Relaxed point defects in NiIr3 (I4/mmm)

Each is one defect in a periodic cell, named by the atoms that it adds and removes. Nearby atoms may have rearranged, and its site needn't be the most stable one. Unless it was free, the lattice is the bulk crystal's, which may come from another functional.

V in place of one Ni atom (Ir48Ni15V, net moment 15.3 μB), relaxed in r2SCAN:
64
Lattice="7.5373 7.5373 0 0 -7.5373 7.5613 15.0746 -15.0746 15.1227" pbc="T T T"
V 0 0 0
Ir 1.876 1.876 0
Ni 3.769 3.769 0
Ir 5.661 5.661 0
Ir 1.881 0 1.884
Ir 3.767 1.882 1.89
Ir 5.655 3.77 1.89
Ir 7.537 5.656 1.884
Ir 0 -3.769 3.781
Ir 3.769 -3.769 3.781
Ni 1.883 -1.883 3.777
Ni 5.654 -1.883 3.785
Ir 3.769 0 3.781
Ir 7.537 0 3.782
Ni 9.421 1.883 3.785
Ir 1.882 -3.77 5.671
Ir 5.655 -3.767 5.671
Ir 3.77 -1.882 5.671
Ir 7.537 -1.881 5.677
Ir 9.418 0 5.677
Ir 11.305 1.882 5.671
Ni 3.774 -7.537 7.561
Ni 7.537 -7.537 7.561
Ir 5.65 -5.65 7.561
Ir 9.424 -5.65 7.561
Ni 7.537 -3.774 7.561
Ni 11.306 -3.769 7.561
Ir 9.413 -1.876 7.561
Ir 13.188 -1.887 7.561
Ir 3.767 -9.42 9.451
Ir 7.537 -9.421 9.454
Ir 5.653 -7.537 9.454
Ir 9.421 -7.537 9.454
Ir 7.537 -5.653 9.454
Ir 11.307 -5.655 9.451
Ir 9.42 -3.767 9.451
Ir 13.192 -3.77 9.451
Ir 7.537 -11.306 11.342
Ir 11.306 -11.306 11.342
Ni 9.421 -9.421 11.346
Ir 11.306 -7.537 11.342
Ni 13.191 -5.654 11.338
Ir 9.42 -11.305 13.233
Ir 13.192 -11.307 13.233
Ir 11.305 -9.42 13.233
Ir 15.075 -9.421 13.23
Ir 13.191 -7.537 13.23
Ir 16.959 -7.537 13.23
Ir 15.075 -5.653 13.23
Ir 18.844 -5.655 13.233
Ni 11.301 -15.075 15.123
Ir 13.198 -13.198 15.123
Ni 15.075 -11.301 15.123
Ir 16.962 -9.424 15.123
Ir 11.307 -16.957 17.013
Ir 13.194 -15.075 17.007
Ir 15.075 -13.194 17.007
Ir 16.957 -11.307 17.013
Ni 13.191 -16.958 18.899
Ir 15.075 -15.075 18.902
Ni 16.958 -13.191 18.899
Ni 20.729 -13.191 18.907
Ir 15.075 -20.731 20.8
Ir 20.731 -15.075 20.8

V in place of one Ir atom (Ir47Ni16V, net moment 15.4 μB), relaxed in r2SCAN:
64
Lattice="7.5373 7.5373 0 0 -7.5373 7.5613 15.0746 -15.0746 15.1227" pbc="T T T"
Ni 3.773 3.771 0.001
Ir 3.772 1.886 1.89
Ir 5.658 3.772 1.89
Ir 3.772 -3.767 3.782
Ni 1.896 -1.89 3.782
Ni 5.657 -1.882 3.782
Ir 3.785 0.002 3.782
Ir 7.542 0.003 3.782
Ni 5.657 1.886 3.782
Ni 9.425 1.886 3.782
Ir 7.541 3.759 3.782
Ir 3.773 -5.652 5.675
Ir 5.658 -3.767 5.674
Ir 7.541 -1.882 5.682
Ir 9.425 0.002 5.682
Ir 5.663 -5.657 7.549
Ni 3.772 -7.535 7.563
Ni 7.541 -3.767 7.562
Ni 11.31 -3.766 7.562
Ir 9.419 -1.876 7.576
Ir 5.657 -7.535 9.443
Ir 9.425 -7.535 9.443
Ir 7.541 -5.651 9.443
Ir 15.078 -1.882 9.443
Ir 3.772 -9.419 9.451
Ir 11.311 -5.652 9.451
Ir 9.424 -3.766 9.451
Ir 13.195 -3.767 9.451
Ir 7.541 -11.292 11.343
Ir 11.31 -11.304 11.343
Ni 9.425 -9.419 11.343
Ni 13.187 -9.427 11.344
Ir 11.298 -7.535 11.343
V 15.078 -7.535 11.344
Ni 13.187 -5.643 11.344
Ni 16.971 -5.643 11.344
Ir 11.309 -13.189 13.236
Ir 9.424 -11.305 13.236
Ir 13.195 -11.303 13.236
Ir 11.311 -9.418 13.236
Ir 15.078 -9.406 13.186
Ir 13.207 -7.535 13.186
Ir 16.95 -7.535 13.187
Ir 15.078 -5.664 13.187
Ni 11.31 -15.073 15.124
Ir 9.42 -13.194 15.111
Ir 13.2 -13.194 15.138
Ir 16.957 -13.194 15.138
Ni 15.078 -11.304 15.124
Ir 13.201 -9.413 15.11
Ir 16.957 -9.413 15.11
Ir 20.738 -9.413 15.138
Ni 15.079 -7.535 15.097
Ni 15.079 -15.072 15.15
Ir 11.311 -16.956 17.012
Ir 16.962 -11.305 17.012
Ir 15.078 -16.943 17.062
Ir 13.208 -15.073 17.062
Ir 16.95 -15.073 17.062
Ir 15.078 -13.201 17.062
Ir 15.078 -20.726 20.805
Ir 16.962 -18.84 20.797
Ir 18.846 -16.956 20.797
Ir 20.732 -15.073 20.805
